Relaxed structures: Fd-3m LaRu2(110) on C2/m SrBi2O4(100)

2 cells of LaRu2(110) on 3 of SrBi2O4(100), with [001] along [011]; the film is strained by −1.9% and −3.5% in the plane and +4.3% along its normal. The learned potential PET-MAD placed the film on the substrate, for up to three pairs of terminations. DFT then relaxed up to 6 Å on each side of the interface, with the rest of the substrate held and the rest of the film rigid, and the same atoms of each slab alone.

The interface (24 Bi, 20 La, 48 O, 40 Ru and 12 Sr atoms), relaxed in r2SCAN+rVV10:
144
Lattice="4.3374 6.0357 0 -8.6748 6.0357 0 0 0 44.8" pbc="T T F"
Bi -2.168 3.102 6.902
Bi 2.169 3.102 6.902
Bi -2.168 9.137 6.902
O -4.334 3.734 7.2
O 0.003 3.734 7.2
O -6.504 5.21 7.247
O -2.167 5.21 7.247
O 2.171 5.21 7.247
O -4.334 9.77 7.2
Bi -4.338 5.894 7.328
Bi -0.001 5.894 7.328
Bi -4.338 11.93 7.328
O -2.166 2.382 8.797
O -6.504 8.418 8.797
O -2.166 8.418 8.797
O -4.337 5.843 9.341
O 0.001 5.843 9.341
O -4.337 11.879 9.341
Sr -4.336 3.428 9.961
Sr 0.001 3.428 9.961
Sr -4.336 9.464 9.961
Sr -6.505 6.593 10.483
Sr -2.167 6.593 10.483
Sr 2.17 6.593 10.483
O -2.169 4.189 11.111
O 2.169 4.189 11.111
O -2.169 10.224 11.111
O 0 1.597 11.651
O -4.337 7.633 11.651
O 0 7.633 11.651
Bi -2.169 4.112 13.126
Bi 2.169 4.112 13.126
Bi -2.169 10.148 13.126
O -4.337 4.797 13.272
O 0 4.797 13.272
O -6.506 6.28 13.278
O -2.169 6.28 13.278
O 2.169 6.28 13.278
O -4.337 10.832 13.272
Bi 0 0.891 13.565
Bi -4.337 6.927 13.565
Bi 0 6.927 13.565
Bi -4.337 3.786 16.453
Bi 0 3.786 16.453
Bi -4.337 9.822 16.453
O -2.169 4.433 16.74
O 2.169 4.433 16.74
O -4.337 5.916 16.746
O 0 5.916 16.746
O -2.169 10.468 16.74
O -4.337 11.951 16.746
Bi -6.506 6.6 16.893
Bi -2.169 6.6 16.893
Bi 2.169 6.6 16.893
O -4.337 3.08 18.368
O 0 3.08 18.368
O -4.337 9.115 18.368
O 2.148 6.454 18.879
O -6.512 6.598 18.92
O -2.153 6.589 18.927
Sr 2.155 4.024 19.468
Sr -2.171 4.174 19.556
Sr -2.188 10.209 19.554
Sr -0.13 1.155 19.988
Sr 0.122 7.237 20.042
Sr -4.348 7.208 20.09
O -4.464 10.926 20.511
O 0.132 4.887 20.636
O -4.335 4.826 20.939
O -2.115 2.255 21.016
O -2.758 8.746 21.485
O -5.833 8.641 21.581
O -6.724 5.671 22.27
Bi -4.297 10.155 22.366
Bi -0.054 4.703 22.715
Bi -4.976 4.595 22.946
O 0.263 6.888 22.898
Bi -2.215 1.96 23.064
O 3.288 6.233 23.061
Bi -2.218 7.272 23.117
Bi -7.112 7.675 23.075
O -4.283 6.423 23.948
O 1.502 4.644 24.422
O -1.47 5.192 24.738
Ru 3.083 5.849 25.069
Ru -1.683 8.881 25.242
Ru -1.97 3.345 25.35
Ru -5.93 6.846 25.328
La 0.216 6.482 25.799
La -4.123 9.394 25.877
La -3.202 6.087 26.215
La 1.191 3.241 26.273
Ru -8.042 6.209 26.462
Ru -3.902 3.227 26.743
Ru -1.311 1.645 26.886
Ru -5.879 4.779 27.016
Ru 2.586 5.352 27.858
Ru -5.794 7.096 27.933
Ru -1.727 8.247 27.897
Ru -1.488 3.98 27.964
Ru 0.573 4.755 29.166
Ru -1.545 6.203 29.22
Ru -3.803 7.743 29.208
Ru -5.852 9.3 29.276
La 0.166 1.721 29.415
La 1.074 7.671 29.379
La -3.273 10.67 29.361
La -4.252 4.72 29.453
Ru -1.61 3.87 30.783
Ru 2.727 5.382 30.786
Ru -5.948 6.888 30.783
Ru -1.61 8.399 30.786
Ru -1.611 1.608 32.201
Ru -3.776 3.121 32.202
La 1.102 3.11 32.204
Ru -5.948 4.626 32.201
Ru -8.113 6.139 32.202
La -3.235 6.128 32.204
La 0.013 6.147 32.201
La -4.324 9.165 32.201
Ru -1.591 3.885 33.611
Ru 2.717 5.355 33.603
Ru -5.929 6.903 33.611
Ru -1.621 8.373 33.603
La 0.055 1.645 34.918
La -4.282 4.662 34.918
La 1.09 7.601 34.921
La -3.247 10.619 34.921
Ru 0.58 4.625 35.138
Ru -1.588 6.123 35.105
Ru -3.758 7.643 35.138
Ru -5.926 9.141 35.105
Ru -1.587 3.848 36.389
Ru 2.742 5.378 36.39
Ru -5.924 6.866 36.389
Ru -1.595 8.396 36.39
Ru -1.598 1.583 37.586
Ru -3.754 3.12 37.613
Ru -5.936 4.601 37.586
Ru -8.091 6.138 37.613
La 0.966 2.844 37.924
La -3.372 5.862 37.924
La 0.196 6.413 37.951
La -4.142 9.431 37.951

The strained slab of Fd-3m LaRu2(110) alone (20 La and 40 Ru atoms), relaxed in r2SCAN+rVV10:
60
Lattice="4.3374 6.0357 0 -8.6748 6.0357 0 0 0 25.6" pbc="T T F"
Ru 2.881 5.599 6.549
Ru -1.457 8.627 6.547
Ru -1.522 4.027 6.628
Ru -5.847 7.052 6.627
La 0.924 2.907 6.94
La -3.402 5.926 6.94
La 0.103 6.293 7.109
La -4.243 9.306 7.091
Ru -1.722 1.667 7.738
Ru -3.73 3.096 7.726
Ru -6.063 4.69 7.732
Ru -8.065 6.114 7.728
Ru 2.587 5.21 8.933
Ru -1.756 8.232 8.931
Ru -1.44 4.152 9.061
Ru -5.777 7.171 9.059
Ru 0.567 4.544 10.32
Ru -1.747 6.148 10.346
Ru -3.772 7.559 10.319
Ru -6.085 9.163 10.348
La -0.034 1.589 10.387
La -4.373 4.608 10.385
La 1.011 7.566 10.401
La -3.328 10.581 10.397
Ru -1.653 3.862 11.862
Ru 2.685 5.374 11.865
Ru -5.99 6.88 11.862
Ru -1.653 8.391 11.865
Ru -1.653 1.6 13.28
Ru -3.818 3.113 13.282
La 1.06 3.102 13.283
Ru -5.991 4.618 13.28
Ru -8.156 6.131 13.282
La -3.278 6.12 13.283
La -0.029 6.139 13.28
La -4.367 9.157 13.28
Ru -1.634 3.877 14.691
Ru 2.674 5.347 14.682
Ru -5.971 6.895 14.691
Ru -1.663 8.365 14.682
La 0.012 1.637 15.997
La -4.325 4.654 15.997
La 1.047 7.593 16
La -3.29 10.611 16
Ru 0.537 4.617 16.217
Ru -1.631 6.115 16.184
Ru -3.8 7.635 16.217
Ru -5.968 9.133 16.184
Ru -1.629 3.84 17.468
Ru 2.7 5.37 17.47
Ru -5.967 6.858 17.468
Ru -1.638 8.388 17.47
Ru -1.641 1.575 18.666
Ru -3.796 3.112 18.692
Ru -5.978 4.593 18.666
Ru -8.134 6.13 18.692
La 0.923 2.836 19.003
La -3.414 5.854 19.003
La 0.153 6.405 19.03
La -4.184 9.423 19.03

The interface (24 Bi, 20 La, 48 O, 40 Ru and 12 Sr atoms), relaxed in r2SCAN+rVV10:
144
Lattice="4.3374 6.0357 0 -8.6748 6.0357 0 0 0 44.8" pbc="T T F"
Bi -2.168 3.102 6.582
Bi 2.169 3.102 6.582
Bi -2.168 9.137 6.582
O -4.334 3.734 6.88
O 0.003 3.734 6.88
O -6.504 5.21 6.926
O -2.167 5.21 6.926
O 2.171 5.21 6.926
O -4.334 9.77 6.88
Bi -4.338 5.894 7.007
Bi -0.001 5.894 7.007
Bi -4.338 11.93 7.007
O -2.166 2.382 8.476
O -6.504 8.418 8.476
O -2.166 8.418 8.476
O -4.337 5.843 9.021
O 0.001 5.843 9.021
O -4.337 11.879 9.021
Sr -4.336 3.428 9.64
Sr 0.001 3.428 9.64
Sr -4.336 9.464 9.64
Sr -6.505 6.593 10.162
Sr -2.167 6.593 10.162
Sr 2.17 6.593 10.162
O -2.169 4.189 10.79
O 2.169 4.189 10.79
O -2.169 10.224 10.79
O 0 1.597 11.33
O -4.337 7.633 11.33
O 0 7.633 11.33
Bi -2.169 4.112 12.805
Bi 2.169 4.112 12.805
Bi -2.169 10.148 12.805
O -4.337 4.797 12.951
O 0 4.797 12.951
O -6.506 6.28 12.957
O -2.169 6.28 12.957
O 2.169 6.28 12.957
O -4.337 10.832 12.951
Bi 0 0.891 13.244
Bi -4.337 6.927 13.244
Bi 0 6.927 13.244
Bi -4.337 3.786 16.133
Bi 0 3.786 16.133
Bi -4.337 9.822 16.133
O -2.169 4.433 16.419
O 2.169 4.433 16.419
O -4.337 5.916 16.426
O 0 5.916 16.426
O -2.169 10.468 16.419
O -4.337 11.951 16.426
Bi -6.506 6.6 16.572
Bi -2.169 6.6 16.572
Bi 2.169 6.6 16.572
O -4.337 3.08 18.047
O 0 3.08 18.047
O -4.337 9.115 18.047
O 2.176 6.494 18.584
O -6.523 6.577 18.589
O -2.172 6.591 18.597
Sr -2.158 10.193 19.122
Sr -2.177 4.11 19.192
Sr 2.164 4.075 19.24
Sr -4.412 7.284 19.698
Sr -0.058 1.205 19.764
Sr 0.04 7.232 19.765
O -4.209 5.006 20.303
O -4.343 10.828 20.276
O -0.018 4.803 20.369
O -2.354 2.322 20.963
O -6.281 8.349 21.095
O -1.519 8.847 21.097
Bi -4.686 4.218 22.113
O -6.424 5.517 22.117
O -0.113 0.817 22.302
Bi -4.242 10.729 22.314
Bi 0.029 4.538 22.4
O 2.141 5.189 22.551
O -0.074 6.655 22.637
Bi -2.29 7.333 22.769
Bi -6.622 7.496 22.942
Bi 2.11 7.477 22.919
O -4.566 7.255 23.827
O -2.053 5.329 23.986
Ru 2.288 5.017 24.685
Ru -1.654 8.733 25.091
La -3.837 5.626 25.451
La -0.399 5.984 25.578
La -4.75 8.966 25.585
La 0.462 2.702 25.9
Ru -6.656 4.737 26.111
Ru 2.255 7.299 26.112
Ru -4.393 11.912 26.082
Ru -3.91 2.812 26.216
Ru 2.086 4.96 27.434
Ru -6.365 6.748 27.397
Ru -2.239 8.025 27.362
Ru -2.028 3.713 27.461
Ru -4.363 7.521 28.602
Ru -0.025 4.513 28.742
Ru -2.068 5.985 28.654
Ru -6.41 8.978 28.725
La -4.8 4.483 28.821
La -0.491 1.402 28.883
La 0.552 7.403 28.895
La -3.781 10.435 28.86
Ru -2.175 3.652 30.247
Ru -6.505 6.688 30.239
Ru -2.193 8.192 30.217
Ru 2.133 5.155 30.265
La 0.498 2.944 31.675
La -3.84 5.962 31.675
La -0.591 5.981 31.678
Ru 4.287 5.97 31.677
Ru 2.122 7.483 31.676
La -4.929 8.999 31.678
Ru -0.051 8.988 31.677
Ru -2.216 10.501 31.676
Ru 2.113 5.224 33.021
Ru -2.225 8.242 33.021
Ru -2.226 3.708 33.059
Ru -6.563 6.725 33.059
La -0.588 1.492 34.424
La -4.926 4.509 34.424
La 0.452 7.458 34.473
La -3.885 10.476 34.473
Ru 2.132 3.023 34.561
Ru -0.041 4.526 34.578
Ru -2.205 6.041 34.561
Ru -4.378 7.544 34.578
Ru -2.155 3.85 35.781
Ru -6.492 6.868 35.781
Ru 2.042 5.172 35.872
Ru -2.296 8.19 35.872
Ru -2.247 1.667 37.116
Ru -4.261 3.034 37.146
Ru -6.585 4.685 37.116
Ru -8.598 6.052 37.146
La 0.345 2.771 37.495
La -3.992 5.788 37.495
La -0.514 6.136 37.623
La -4.851 9.153 37.623
Ru 2.273 5.543 38.261
Ru -2.064 8.56 38.261

The strained slab of Fd-3m LaRu2(110) alone (20 La and 40 Ru atoms), relaxed in r2SCAN+rVV10:
60
Lattice="4.3374 6.0357 0 -8.6748 6.0357 0 0 0 26.88" pbc="T T F"
Ru 1.895 5.091 6.863
Ru -2.433 8.117 6.865
La -0.467 5.821 7.26
La -4.815 8.84 7.273
La 0.341 2.29 7.392
La -3.999 5.305 7.395
Ru 2.034 7.384 7.99
Ru -0.086 8.739 7.988
Ru -2.314 10.397 7.986
Ru -4.426 11.763 7.986
Ru -2.011 3.495 9.061
Ru -6.346 6.508 9.06
Ru 1.99 4.758 9.25
Ru -2.353 7.771 9.245
Ru -0.087 4.311 10.422
Ru -4.429 7.328 10.418
Ru -2.086 5.735 10.459
Ru -6.422 8.757 10.462
La -0.449 1.246 10.642
La -4.79 4.259 10.642
La 0.551 7.239 10.641
La -3.785 10.258 10.644
Ru -2.095 3.488 12.017
Ru 2.187 4.995 12.013
Ru -6.43 6.507 12.018
Ru -2.153 8.005 12.012
La 0.562 2.75 13.449
La -3.776 5.768 13.449
Ru 2.185 7.289 13.449
Ru -2.152 10.307 13.449
La -0.527 5.787 13.451
La -4.865 8.805 13.451
Ru 0.013 8.794 13.45
Ru -4.324 11.812 13.45
Ru -2.162 3.514 14.833
Ru 2.176 5.03 14.795
Ru -6.499 6.531 14.833
Ru -2.161 8.048 14.795
La -0.524 1.298 16.197
La -4.862 4.315 16.197
La 0.516 7.264 16.247
La -3.822 10.281 16.247
Ru -2.142 5.847 16.335
Ru -6.479 8.865 16.335
Ru 0.023 4.332 16.352
Ru -4.314 7.35 16.352
Ru -2.091 3.656 17.555
Ru 2.106 4.978 17.646
Ru -6.428 6.674 17.555
Ru -2.232 7.996 17.646
Ru 2.154 7.509 18.889
Ru 0.14 8.876 18.92
Ru -2.183 10.527 18.889
Ru -4.197 11.893 18.92
La 0.409 2.577 19.268
La -3.928 5.594 19.268
La -0.45 5.942 19.396
La -4.788 8.96 19.396
Ru 2.337 5.349 20.034
Ru -2 8.366 20.034
